Relaxed structures: Tl2CdGeSe4

Films of Tl2CdGeSe4 with (001) faces were cut to different thicknesses. Each has the bulk's composition, and bare surfaces. Indices refer to the conventional cell of the ordered crystal (I-42m). The in-plane lattice was held at the bulk's, and all atoms relaxed.

Tl2CdGeSe4 (I-42m), relaxed in r2SCAN+rVV10+SOC:
{"group": "I-42m", "cell": {"a": 7.979, "c": 6.736}, "sites": [["Cd", "2a", 0, 0, 0], ["Ge", "2b", 0, 0, 0.5], ["Se", "8i", 0.1669, 0.1669, 0.283], ["Tl", "4c", 0, 0.5, 0]]}

The (001) surface of Tl2CdGeSe4 (I-42m), 6.7 Å film, relaxed in r2SCAN:
16
Lattice="8.1067 0 0 0 8.1067 0 0 0 19.2701" pbc="T T F"
Se 1.414 1.414 6.289
Se 6.693 6.693 6.289
Ge 0 0 7.415
Tl 4.053 0 7.599
Tl 0 4.053 7.599
Cd 4.053 4.053 8.692
Se 6.701 1.406 9.016
Se 1.406 6.701 9.016
Se 2.647 2.647 10.254
Se 5.459 5.459 10.254
Cd 0 0 10.578
Tl 4.053 0 11.671
Tl 0 4.053 11.671
Ge 4.053 4.053 11.855
Se 5.467 2.639 12.981
Se 2.639 5.467 12.981

The (001) surface of Tl2CdGeSe4 (I-42m), 6.7 Å film, relaxed in PBEsol:
16
Lattice="7.9294 0 0 0 7.9294 0 0 0 19.2701" pbc="T T F"
Se 1.421 1.421 6.397
Se 6.509 6.509 6.397
Ge 0 0 7.548
Tl 3.965 0 7.734
Tl 0 3.965 7.734
Cd 3.965 3.965 8.55
Se 6.526 1.404 9.102
Se 1.404 6.526 9.102
Se 2.561 2.561 10.168
Se 5.369 5.369 10.168
Cd 0 0 10.72
Tl 3.965 0 11.536
Tl 0 3.965 11.536
Ge 3.965 3.965 11.723
Se 5.386 2.544 12.873
Se 2.544 5.386 12.873

The (001) surface of Tl2CdGeSe4 (I-42m), 6.7 Å film, relaxed in r2SCAN+rVV10+SOC:
16
Lattice="7.9774 0 0 0 7.9774 0 0 0 19.2701" pbc="T T F"
Se 1.413 1.413 6.374
Se 6.565 6.565 6.374
Ge 0 0 7.531
Tl 3.989 0 7.714
Tl 0 3.989 7.714
Cd 3.989 3.989 8.529
Se 6.584 1.393 9.099
Se 1.393 6.584 9.099
Se 2.596 2.596 10.171
Se 5.382 5.382 10.171
Cd 0 0 10.741
Tl 3.989 0 11.556
Tl 0 3.989 11.556
Ge 3.989 3.989 11.739
Se 5.401 2.576 12.896
Se 2.576 5.401 12.896

The (001) surface of Tl2CdGeSe4 (I-42m), 10.0 Å film, relaxed in r2SCAN:
24
Lattice="8.1067 0 0 0 8.1067 0 0 0 22.6136" pbc="T T F"
Se 1.365 1.365 6.551
Se 6.742 6.742 6.551
Tl 4.053 0 7.757
Tl 0 4.053 7.757
Ge 0 0 7.852
Cd 4.053 4.053 8.147
Se 6.758 1.349 9.386
Se 1.349 6.758 9.386
Se 2.698 2.698 9.839
Se 5.409 5.409 9.839
Cd 0 0 11.307
Tl 4.053 0 11.307
Tl 0 4.053 11.307
Ge 4.053 4.053 11.307
Se 5.409 2.698 12.775
Se 2.698 5.409 12.775
Se 1.349 1.349 13.227
Se 6.758 6.758 13.227
Cd 4.053 4.053 14.467
Ge 0 0 14.762
Tl 4.053 0 14.857
Tl 0 4.053 14.857
Se 6.742 1.365 16.063
Se 1.365 6.742 16.063

The (001) surface of Tl2CdGeSe4 (I-42m), 10.0 Å film, relaxed in PBEsol:
24
Lattice="7.9294 0 0 0 7.9294 0 0 0 22.6136" pbc="T T F"
Se 1.383 1.383 6.651
Se 6.547 6.547 6.651
Ge 0 0 7.931
Tl 3.965 0 7.864
Tl 0 3.965 7.864
Cd 3.965 3.965 8.135
Se 6.565 1.364 9.443
Se 1.364 6.565 9.443
Se 2.601 2.601 9.834
Se 5.329 5.329 9.834
Cd 0 0 11.307
Tl 3.965 0 11.307
Tl 0 3.965 11.307
Ge 3.965 3.965 11.307
Se 5.329 2.601 12.78
Se 2.601 5.329 12.78
Se 1.364 1.364 13.17
Se 6.565 6.565 13.17
Cd 3.965 3.965 14.479
Ge 0 0 14.683
Tl 3.965 0 14.75
Tl 0 3.965 14.75
Se 6.547 1.383 15.962
Se 1.383 6.547 15.962

The (001) surface of Tl2CdGeSe4 (I-42m), 10.0 Å film, relaxed in r2SCAN+rVV10+SOC:
24
Lattice="7.9774 0 0 0 7.9774 0 0 0 22.6136" pbc="T T F"
Se 1.364 1.364 6.56
Se 6.613 6.613 6.56
Tl 3.989 0 7.798
Tl 0 3.989 7.798
Ge 0 0 7.868
Cd 3.989 3.989 8.122
Se 6.628 1.35 9.398
Se 1.35 6.628 9.398
Se 2.637 2.637 9.843
Se 5.34 5.34 9.843
Cd 0 0 11.307
Tl 3.989 0 11.307
Tl 0 3.989 11.307
Ge 3.989 3.989 11.307
Se 5.34 2.637 12.77
Se 2.637 5.34 12.77
Se 1.35 1.35 13.216
Se 6.628 6.628 13.216
Cd 3.989 3.989 14.492
Ge 0 0 14.746
Tl 3.989 0 14.816
Tl 0 3.989 14.816
Se 6.613 1.364 16.054
Se 1.364 6.613 16.054

The (001) surface of Tl2CdGeSe4 (I-42m), 13.4 Å film, relaxed in r2SCAN:
32
Lattice="8.1067 0 0 0 8.1067 0 0 0 25.9571" pbc="T T F"
Se 1.38 1.38 6.443
Se 6.727 6.727 6.443
Ge 0 0 7.715
Tl 4.053 0 7.653
Tl 0 4.053 7.653
Cd 4.053 4.053 8.26
Se 6.751 1.355 9.246
Se 1.355 6.751 9.246
Se 2.707 2.707 9.96
Se 5.399 5.399 9.96
Cd 0 0 11.122
Tl 4.053 0 11.225
Tl 0 4.053 11.225
Ge 4.053 4.053 11.476
Se 5.392 2.715 12.885
Se 2.715 5.392 12.885
Se 1.339 1.339 13.072
Se 6.768 6.768 13.072
Ge 0 0 14.481
Tl 4.053 0 14.732
Tl 0 4.053 14.732
Cd 4.053 4.053 14.835
Se 6.761 1.346 15.997
Se 1.346 6.761 15.997
Se 2.698 2.698 16.711
Se 5.409 5.409 16.711
Cd 0 0 17.697
Ge 4.053 4.053 18.242
Tl 4.053 0 18.304
Tl 0 4.053 18.304
Se 5.433 2.673 19.514
Se 2.673 5.433 19.514

The (001) surface of Tl2CdGeSe4 (I-42m), 13.4 Å film, relaxed in PBEsol:
32
Lattice="7.9294 0 0 0 7.9294 0 0 0 25.9571" pbc="T T F"
Se 1.395 1.395 6.578
Se 6.534 6.534 6.578
Ge 0 0 7.836
Tl 3.965 0 7.805
Tl 0 3.965 7.805
Cd 3.965 3.965 8.239
Se 6.56 1.369 9.342
Se 1.369 6.56 9.342
Se 2.615 2.615 9.963
Se 5.315 5.315 9.963
Cd 0 0 11.178
Tl 3.965 0 11.279
Tl 0 3.965 11.279
Ge 3.965 3.965 11.469
Se 5.316 2.614 12.896
Se 2.614 5.316 12.896
Se 1.351 1.351 13.062
Se 6.579 6.579 13.062
Ge 0 0 14.488
Tl 3.965 0 14.678
Tl 0 3.965 14.678
Cd 3.965 3.965 14.779
Se 6.579 1.35 15.994
Se 1.35 6.579 15.994
Se 2.596 2.596 16.615
Se 5.334 5.334 16.615
Cd 0 0 17.718
Ge 3.965 3.965 18.121
Tl 3.965 0 18.152
Tl 0 3.965 18.152
Se 5.36 2.57 19.379
Se 2.57 5.36 19.379

The (001) surface of Tl2CdGeSe4 (I-42m), 13.4 Å film, relaxed in r2SCAN+rVV10+SOC:
32
Lattice="7.9774 0 0 0 7.9774 0 0 0 25.9571" pbc="T T F"
Se 1.376 1.376 6.481
Se 6.601 6.601 6.481
Tl 3.989 0 7.731
Tl 0 3.989 7.731
Ge 0 0 7.764
Cd 3.989 3.989 8.233
Se 6.622 1.355 9.288
Se 1.355 6.622 9.288
Se 2.646 2.646 9.95
Se 5.331 5.331 9.95
Cd 0 0 11.156
Tl 3.989 0 11.248
Tl 0 3.989 11.248
Ge 3.989 3.989 11.46
Se 5.328 2.649 12.872
Se 2.649 5.328 12.872
Se 1.34 1.34 13.085
Se 6.638 6.638 13.085
Ge 0 0 14.498
Tl 3.989 0 14.709
Tl 0 3.989 14.709
Cd 3.989 3.989 14.801
Se 6.635 1.342 16.007
Se 1.342 6.635 16.007
Se 2.634 2.634 16.669
Se 5.344 5.344 16.669
Cd 0 0 17.725
Tl 3.989 0 18.226
Tl 0 3.989 18.226
Ge 3.989 3.989 18.193
Se 5.365 2.612 19.476
Se 2.612 5.365 19.476

The (001) surface of Tl2CdGeSe4 (I-42m), 16.7 Å film, relaxed in r2SCAN:
40
Lattice="8.1067 0 0 0 8.1067 0 0 0 29.3006" pbc="T T F"
Se 1.37 1.37 6.441
Se 6.737 6.737 6.441
Tl 4.053 0 7.637
Tl 0 4.053 7.637
Ge 0 0 7.739
Cd 4.053 4.053 8.186
Se 6.762 1.345 9.278
Se 1.345 6.762 9.278
Se 2.702 2.702 9.878
Se 5.404 5.404 9.878
Cd 0 0 11.195
Tl 4.053 0 11.172
Tl 0 4.053 11.172
Ge 4.053 4.053 11.379
Se 5.403 2.703 12.771
Se 2.703 5.403 12.771
Se 1.32 1.32 13.165
Se 6.787 6.787 13.165
Ge 0 0 14.65
Tl 4.053 0 14.65
Tl 0 4.053 14.65
Cd 4.053 4.053 14.65
Se 6.787 1.32 16.135
Se 1.32 6.787 16.135
Se 2.703 2.703 16.53
Se 5.403 5.403 16.53
Ge 4.053 4.053 17.921
Cd 0 0 18.106
Tl 4.053 0 18.129
Tl 0 4.053 18.129
Se 5.404 2.702 19.423
Se 2.702 5.404 19.423
Se 1.345 1.345 20.022
Se 6.762 6.762 20.022
Cd 4.053 4.053 21.115
Ge 0 0 21.562
Tl 4.053 0 21.664
Tl 0 4.053 21.664
Se 6.737 1.37 22.859
Se 1.37 6.737 22.859

The (001) surface of Tl2CdGeSe4 (I-42m), 16.7 Å film, relaxed in PBEsol:
40
Lattice="7.9294 0 0 0 7.9294 0 0 0 29.3006" pbc="T T F"
Se 1.385 1.385 6.587
Se 6.545 6.545 6.587
Tl 3.965 0 7.806
Tl 0 3.965 7.806
Ge 0 0 7.869
Cd 3.965 3.965 8.198
Se 6.571 1.358 9.387
Se 1.358 6.571 9.387
Se 2.61 2.61 9.916
Se 5.32 5.32 9.916
Cd 0 0 11.255
Tl 3.965 0 11.258
Tl 0 3.965 11.258
Ge 3.965 3.965 11.408
Se 5.324 2.605 12.815
Se 2.605 5.324 12.815
Se 1.332 1.332 13.166
Se 6.598 6.598 13.166
Ge 0 0 14.65
Tl 3.965 0 14.65
Tl 0 3.965 14.65
Cd 3.965 3.965 14.65
Se 6.598 1.332 16.135
Se 1.332 6.598 16.135
Se 2.605 2.605 16.486
Se 5.324 5.324 16.486
Ge 3.965 3.965 17.892
Cd 0 0 18.046
Tl 3.965 0 18.042
Tl 0 3.965 18.042
Se 5.32 2.61 19.385
Se 2.61 5.32 19.385
Se 1.358 1.358 19.914
Se 6.571 6.571 19.914
Cd 3.965 3.965 21.102
Ge 0 0 21.432
Tl 3.965 0 21.495
Tl 0 3.965 21.495
Se 6.545 1.385 22.714
Se 1.385 6.545 22.714

The (001) surface of Tl2CdGeSe4 (I-42m), 16.7 Å film, relaxed in r2SCAN+rVV10+SOC:
40
Lattice="7.9774 0 0 0 7.9774 0 0 0 29.3006" pbc="T T F"
Se 1.369 1.369 6.481
Se 6.609 6.609 6.481
Tl 3.989 0 7.719
Tl 0 3.989 7.719
Ge 0 0 7.785
Cd 3.989 3.989 8.182
Se 6.631 1.346 9.317
Se 1.346 6.631 9.317
Se 2.642 2.642 9.895
Se 5.336 5.336 9.895
Cd 0 0 11.22
Tl 3.989 0 11.212
Tl 0 3.989 11.212
Ge 3.989 3.989 11.392
Se 5.34 2.637 12.787
Se 2.637 5.34 12.787
Se 1.322 1.322 13.169
Se 6.656 6.656 13.169
Ge 0 0 14.65
Tl 3.989 0 14.65
Tl 0 3.989 14.65
Cd 3.989 3.989 14.65
Se 6.656 1.322 16.132
Se 1.322 6.656 16.132
Se 2.637 2.637 16.514
Se 5.34 5.34 16.514
Ge 3.989 3.989 17.909
Cd 0 0 18.081
Tl 3.989 0 18.089
Tl 0 3.989 18.089
Se 5.336 2.642 19.405
Se 2.642 5.336 19.405
Se 1.346 1.346 19.984
Se 6.631 6.631 19.984
Cd 3.989 3.989 21.119
Ge 0 0 21.516
Tl 3.989 0 21.581
Tl 0 3.989 21.581
Se 6.609 1.369 22.819
Se 1.369 6.609 22.819
